Relaxed structures: P212121 KAs(001) on Fm-3m Rb2PtCl6(110)

3 cells of KAs(001) on 2 of Rb2PtCl6(110), with [010] along [1-10]; the film is strained by +4.9% and +2.4% in the plane and −2.3% along its normal. The learned potential PET-MAD placed the film on the substrate, for up to three pairs of terminations. DFT then relaxed up to 6 Å on each side of the interface, with the rest of the substrate held and the rest of the film rigid, and the same atoms of each slab alone.

The strained slab of P212121 KAs(001) alone (48 As and 48 K atoms), relaxed in r2SCAN+rVV10:
96
Lattice="6.9548 0 0 0 19.6712 0 0 0 35.84" pbc="T T F"
K 0.042 1.211 7.135
K 0.035 7.766 7.134
K 0.036 14.322 7.132
As 6.695 4.406 8.167
As 6.692 10.963 8.166
As 6.699 17.52 8.166
K 3.843 5.957 8.699
K 3.847 12.518 8.703
K 3.849 19.074 8.698
As 5.008 2.774 9.083
As 5.005 9.332 9.084
As 5.011 15.89 9.084
As 0.615 6.073 9.808
As 0.618 12.629 9.806
As 0.62 19.187 9.807
K 1.812 2.858 10.335
K 1.809 9.414 10.332
K 1.816 15.972 10.333
As 5.878 1.106 10.748
As 5.874 7.663 10.748
As 5.88 14.222 10.748
K 5.696 4.366 11.892
K 5.698 10.924 11.892
K 5.699 17.483 11.893
K 2.203 0.025 12.676
K 2.203 6.582 12.676
K 2.203 13.139 12.676
As 2.409 3.318 13.81
As 2.409 9.876 13.81
As 2.409 16.433 13.81
K 5.309 1.552 14.191
K 5.309 8.109 14.191
K 5.309 14.666 14.191
As 4.1 4.894 14.754
As 4.1 11.451 14.754
As 4.1 18.008 14.754
As 1.577 1.598 15.443
As 1.577 8.155 15.443
As 1.577 14.713 15.443
K 0.365 4.829 16.007
K 0.365 11.386 16.007
K 0.365 17.944 16.007
As 3.27 0.057 16.397
As 3.27 6.614 16.397
As 3.27 13.171 16.397
K 3.49 3.299 17.525
K 3.49 9.856 17.525
K 3.49 16.413 17.525
K 0.02 1.096 18.32
K 0.02 7.653 18.32
K 0.02 14.21 18.32
As 6.756 4.367 19.45
As 6.756 10.924 19.45
As 6.756 17.481 19.45
K 3.851 6.133 19.833
K 3.851 12.69 19.833
K 3.851 19.247 19.833
As 5.073 2.784 20.396
As 5.073 9.341 20.396
As 5.073 15.898 20.396
As 0.643 6.078 21.098
As 0.643 12.635 21.098
As 0.643 19.192 21.098
K 1.835 2.859 21.655
K 1.835 9.416 21.655
K 1.835 15.973 21.655
As 5.903 1.071 22.04
As 5.903 7.628 22.04
As 5.903 14.185 22.04
K 5.66 4.379 23.166
K 5.66 10.937 23.166
K 5.66 17.494 23.166
K 2.231 0.041 23.959
K 2.231 6.598 23.959
K 2.231 13.155 23.959
As 2.443 3.319 25.085
As 2.443 9.876 25.085
As 2.443 16.433 25.085
K 5.305 1.552 25.549
K 5.305 8.109 25.549
K 5.305 14.666 25.549
As 4.114 4.908 26.046
As 4.114 11.465 26.046
As 4.114 18.022 26.046
As 1.557 1.651 26.735
As 1.557 8.208 26.735
As 1.557 14.765 26.735
K 0.397 5.01 27.145
K 0.397 11.567 27.145
K 0.397 18.124 27.145
As 3.228 0.018 27.673
As 3.228 6.575 27.673
As 3.228 13.132 27.673
K 3.489 3.227 28.738
K 3.489 9.784 28.738
K 3.489 16.341 28.738
